Relaxed structures: CaNiAsN

In CaNiAsN, every Ni atom was replaced by Cu, Zn or Pt. Each began in the structure of CaNiAsN, and the atoms and the lattice relaxed within its symmetry.

CaNiAsN (P4/nmm), relaxed in LDA (VASP):
{"group": "P4/nmm", "origin": 2, "cell": {"a": 3.624, "c": 8.602}, "sites": [["As", "2c", 0.25, 0.25, 0.1611], ["Ca", "2c", 0.25, 0.25, 0.6359], ["N", "2c", 0.25, 0.25, 0.3708], ["Ni", "2a", 0.25, 0.75, 0]]}

CaNiAsN (P4/nmm), relaxed in BEEF-vdW (VASP):
{"group": "P4/nmm", "origin": 2, "cell": {"a": 3.75, "c": 8.787}, "sites": [["As", "2c", 0.25, 0.25, 0.1605], ["Ca", "2c", 0.25, 0.25, 0.6367], ["N", "2c", 0.25, 0.25, 0.3691], ["Ni", "2a", 0.25, 0.75, 0]]}

CaNiAsN (P4/nmm), relaxed in HSE03 (our DFT code):
{"group": "P4/nmm", "origin": 2, "cell": {"a": 3.675, "c": 8.708}, "sites": [["As", "2c", 0.25, 0.25, 0.161], ["Ca", "2c", 0.25, 0.25, 0.6361], ["N", "2c", 0.25, 0.25, 0.3669], ["Ni", "2a", 0.25, 0.75, 0]]}

CaNiAsN (P4/nmm), relaxed in HSE06 (our DFT code):
{"group": "P4/nmm", "origin": 2, "cell": {"a": 3.671, "c": 8.703}, "sites": [["As", "2c", 0.25, 0.25, 0.161], ["Ca", "2c", 0.25, 0.25, 0.6361], ["N", "2c", 0.25, 0.25, 0.3668], ["Ni", "2a", 0.25, 0.75, 0]]}

CaCuAsN (P4/nmm), relaxed in PBEsol (our DFT code):
{"group": "P4/nmm", "origin": 2, "cell": {"a": 3.758, "c": 8.714}, "sites": [["As", "2c", 0.25, 0.25, 0.1651], ["Ca", "2c", 0.25, 0.25, 0.6349], ["Cu", "2a", 0.25, 0.75, 0], ["N", "2c", 0.25, 0.25, 0.3731]]}

CaCuAsN (P4/nmm), relaxed in LDA (VASP):
{"group": "P4/nmm", "origin": 2, "cell": {"a": 3.71, "c": 8.684}, "sites": [["As", "2c", 0.25, 0.25, 0.1656], ["Ca", "2c", 0.25, 0.25, 0.6336], ["Cu", "2a", 0.25, 0.75, 0], ["N", "2c", 0.25, 0.25, 0.374]]}

CaCuAsN (P4/nmm), relaxed in BEEF-vdW (VASP):
{"group": "P4/nmm", "origin": 2, "cell": {"a": 3.85, "c": 8.896}, "sites": [["As", "2c", 0.25, 0.25, 0.1662], ["Ca", "2c", 0.25, 0.25, 0.6337], ["Cu", "2a", 0.25, 0.75, 0], ["N", "2c", 0.25, 0.25, 0.3731]]}

CaCuAsN (P4/nmm), relaxed in r2SCAN+SOC (our DFT code):
{"group": "P4/nmm", "origin": 2, "cell": {"a": 3.784, "c": 8.746}, "sites": [["As", "2c", 0.25, 0.25, 0.1646], ["Ca", "2c", 0.25, 0.25, 0.6353], ["Cu", "2a", 0.25, 0.75, 0], ["N", "2c", 0.25, 0.25, 0.3716]]}

CaCuAsN (P4/nmm), relaxed in HSE03 (our DFT code):
{"group": "P4/nmm", "origin": 2, "cell": {"a": 3.787, "c": 8.816}, "sites": [["As", "2c", 0.25, 0.25, 0.1673], ["Ca", "2c", 0.25, 0.25, 0.6333], ["Cu", "2a", 0.25, 0.75, 0], ["N", "2c", 0.25, 0.25, 0.3717]]}

CaCuAsN (P4/nmm), relaxed in HSE06 (our DFT code):
{"group": "P4/nmm", "origin": 2, "cell": {"a": 3.784, "c": 8.807}, "sites": [["As", "2c", 0.25, 0.25, 0.1671], ["Ca", "2c", 0.25, 0.25, 0.6335], ["Cu", "2a", 0.25, 0.75, 0], ["N", "2c", 0.25, 0.25, 0.3715]]}

CaZnAsN (P4/nmm), unstable to distortion according to a learned potential, relaxed in PBEsol (our DFT code):
{"group": "P4/nmm", "origin": 2, "cell": {"a": 3.872, "c": 9.018}, "sites": [["As", "2c", 0.25, 0.25, 0.1749], ["Ca", "2c", 0.25, 0.25, 0.6276], ["N", "2c", 0.25, 0.25, 0.3785], ["Zn", "2a", 0.25, 0.75, 0]]}

CaZnAsN (P4/nmm), unstable to distortion according to a learned potential, relaxed in LDA (VASP):
{"group": "P4/nmm", "origin": 2, "cell": {"a": 3.82, "c": 8.976}, "sites": [["As", "2c", 0.25, 0.25, 0.1748], ["Ca", "2c", 0.25, 0.25, 0.6266], ["N", "2c", 0.25, 0.25, 0.3791], ["Zn", "2a", 0.25, 0.75, 0]]}

CaZnAsN (P4/nmm), unstable to distortion according to a learned potential, relaxed in BEEF-vdW (VASP):
{"group": "P4/nmm", "origin": 2, "cell": {"a": 3.978, "c": 9.198}, "sites": [["As", "2c", 0.25, 0.25, 0.1757], ["Ca", "2c", 0.25, 0.25, 0.6258], ["N", "2c", 0.25, 0.25, 0.3785], ["Zn", "2a", 0.25, 0.75, 0]]}

CaZnAsN (P4/nmm), unstable to distortion according to a learned potential, relaxed in r2SCAN+SOC (our DFT code):
{"group": "P4/nmm", "origin": 2, "cell": {"a": 3.913, "c": 8.985}, "sites": [["As", "2c", 0.25, 0.25, 0.1719], ["Ca", "2c", 0.25, 0.25, 0.6275], ["N", "2c", 0.25, 0.25, 0.3764], ["Zn", "2a", 0.25, 0.75, 0]]}

CaZnAsN (P4/nmm), unstable to distortion according to a learned potential, relaxed in HSE03 (our DFT code):
{"group": "P4/nmm", "origin": 2, "cell": {"a": 3.949, "c": 8.967}, "sites": [["As", "2c", 0.25, 0.25, 0.1715], ["Ca", "2c", 0.25, 0.25, 0.6257], ["N", "2c", 0.25, 0.25, 0.3755], ["Zn", "2a", 0.25, 0.75, 0]]}

CaZnAsN (P4/nmm), unstable to distortion according to a learned potential, relaxed in HSE06 (our DFT code):
{"group": "P4/nmm", "origin": 2, "cell": {"a": 3.947, "c": 8.954}, "sites": [["As", "2c", 0.25, 0.25, 0.1709], ["Ca", "2c", 0.25, 0.25, 0.6255], ["N", "2c", 0.25, 0.25, 0.3752], ["Zn", "2a", 0.25, 0.75, 0]]}

CaPtAsN (P4/nmm), unstable to distortion according to a learned potential, relaxed in PBEsol (our DFT code):
{"group": "P4/nmm", "origin": 2, "cell": {"a": 3.877, "c": 8.899}, "sites": [["As", "2c", 0.25, 0.25, 0.1784], ["Ca", "2c", 0.25, 0.25, 0.6344], ["N", "2c", 0.25, 0.25, 0.3798], ["Pt", "2a", 0.25, 0.75, 0]]}

CaPtAsN (P4/nmm), unstable to distortion according to a learned potential, relaxed in LDA (VASP):
{"group": "P4/nmm", "origin": 2, "cell": {"a": 3.837, "c": 8.899}, "sites": [["As", "2c", 0.25, 0.25, 0.1796], ["Ca", "2c", 0.25, 0.25, 0.6323], ["N", "2c", 0.25, 0.25, 0.381], ["Pt", "2a", 0.25, 0.75, 0]]}

CaPtAsN (P4/nmm), unstable to distortion according to a learned potential, relaxed in BEEF-vdW (VASP):
{"group": "P4/nmm", "origin": 2, "cell": {"a": 3.959, "c": 9.063}, "sites": [["As", "2c", 0.25, 0.25, 0.1783], ["Ca", "2c", 0.25, 0.25, 0.6332], ["N", "2c", 0.25, 0.25, 0.3792], ["Pt", "2a", 0.25, 0.75, 0]]}

CaPtAsN (P4/nmm), unstable to distortion according to a learned potential, relaxed in r2SCAN+SOC (our DFT code):
{"group": "P4/nmm", "origin": 2, "cell": {"a": 3.923, "c": 8.841}, "sites": [["As", "2c", 0.25, 0.25, 0.1762], ["Ca", "2c", 0.25, 0.25, 0.6362], ["N", "2c", 0.25, 0.25, 0.378], ["Pt", "2a", 0.25, 0.75, 0]]}

CaPtAsN (P4/nmm), unstable to distortion according to a learned potential, relaxed in HSE03 (our DFT code):
{"group": "P4/nmm", "origin": 2, "cell": {"a": 3.937, "c": 8.774}, "sites": [["As", "2c", 0.25, 0.25, 0.1746], ["Ca", "2c", 0.25, 0.25, 0.6363], ["N", "2c", 0.25, 0.25, 0.3765], ["Pt", "2a", 0.25, 0.75, 0]]}

CaPtAsN (P4/nmm), unstable to distortion according to a learned potential, relaxed in HSE06 (our DFT code):
{"group": "P4/nmm", "origin": 2, "cell": {"a": 3.932, "c": 8.768}, "sites": [["As", "2c", 0.25, 0.25, 0.1747], ["Ca", "2c", 0.25, 0.25, 0.6364], ["N", "2c", 0.25, 0.25, 0.3764], ["Pt", "2a", 0.25, 0.75, 0]]}

CaZnAsN (P4/nmm), held on the lattice of CaNiAsN, relaxed in r2SCAN (our DFT code):
{"group": "P4/nmm", "origin": 2, "cell": {"a": 3.691, "c": 8.663}, "sites": [["As", "2c", 0.25, 0.25, 0.1756], ["Ca", "2c", 0.25, 0.25, 0.6352], ["N", "2c", 0.25, 0.25, 0.3819], ["Zn", "2a", 0.25, 0.75, 0]]}

CaZnAsN (P4/nmm), held on the lattice of CaNiAsN, relaxed in PBEsol (our DFT code):
{"group": "P4/nmm", "origin": 2, "cell": {"a": 3.668, "c": 8.636}, "sites": [["As", "2c", 0.25, 0.25, 0.1782], ["Ca", "2c", 0.25, 0.25, 0.6363], ["N", "2c", 0.25, 0.25, 0.3849], ["Zn", "2a", 0.25, 0.75, 0]]}

CaZnAsN (P4/nmm), held on the lattice of CaNiAsN, relaxed in LDA (VASP):
{"group": "P4/nmm", "origin": 2, "cell": {"a": 3.624, "c": 8.601}, "sites": [["As", "2c", 0.25, 0.25, 0.1784], ["Ca", "2c", 0.25, 0.25, 0.6355], ["N", "2c", 0.25, 0.25, 0.3857], ["Zn", "2a", 0.25, 0.75, 0]]}

CaZnAsN (P4/nmm), held on the lattice of CaNiAsN, relaxed in BEEF-vdW (VASP):
{"group": "P4/nmm", "origin": 2, "cell": {"a": 3.75, "c": 8.787}, "sites": [["As", "2c", 0.25, 0.25, 0.1778], ["Ca", "2c", 0.25, 0.25, 0.6347], ["N", "2c", 0.25, 0.25, 0.384], ["Zn", "2a", 0.25, 0.75, 0]]}

CaZnAsN (P4/nmm), held on the lattice of CaNiAsN, relaxed in r2SCAN+SOC (our DFT code):
{"group": "P4/nmm", "origin": 2, "cell": {"a": 3.689, "c": 8.674}, "sites": [["As", "2c", 0.25, 0.25, 0.1756], ["Ca", "2c", 0.25, 0.25, 0.635], ["N", "2c", 0.25, 0.25, 0.3818], ["Zn", "2a", 0.25, 0.75, 0]]}

CaZnAsN (P4/nmm), held on the lattice of CaNiAsN, relaxed in HSE03 (our DFT code):
{"group": "P4/nmm", "origin": 2, "cell": {"a": 3.675, "c": 8.708}, "sites": [["As", "2c", 0.25, 0.25, 0.1763], ["Ca", "2c", 0.25, 0.25, 0.6333], ["N", "2c", 0.25, 0.25, 0.3811], ["Zn", "2a", 0.25, 0.75, 0]]}

CaZnAsN (P4/nmm), held on the lattice of CaNiAsN, relaxed in HSE06 (our DFT code):
{"group": "P4/nmm", "origin": 2, "cell": {"a": 3.671, "c": 8.703}, "sites": [["As", "2c", 0.25, 0.25, 0.1756], ["Ca", "2c", 0.25, 0.25, 0.633], ["N", "2c", 0.25, 0.25, 0.3807], ["Zn", "2a", 0.25, 0.75, 0]]}
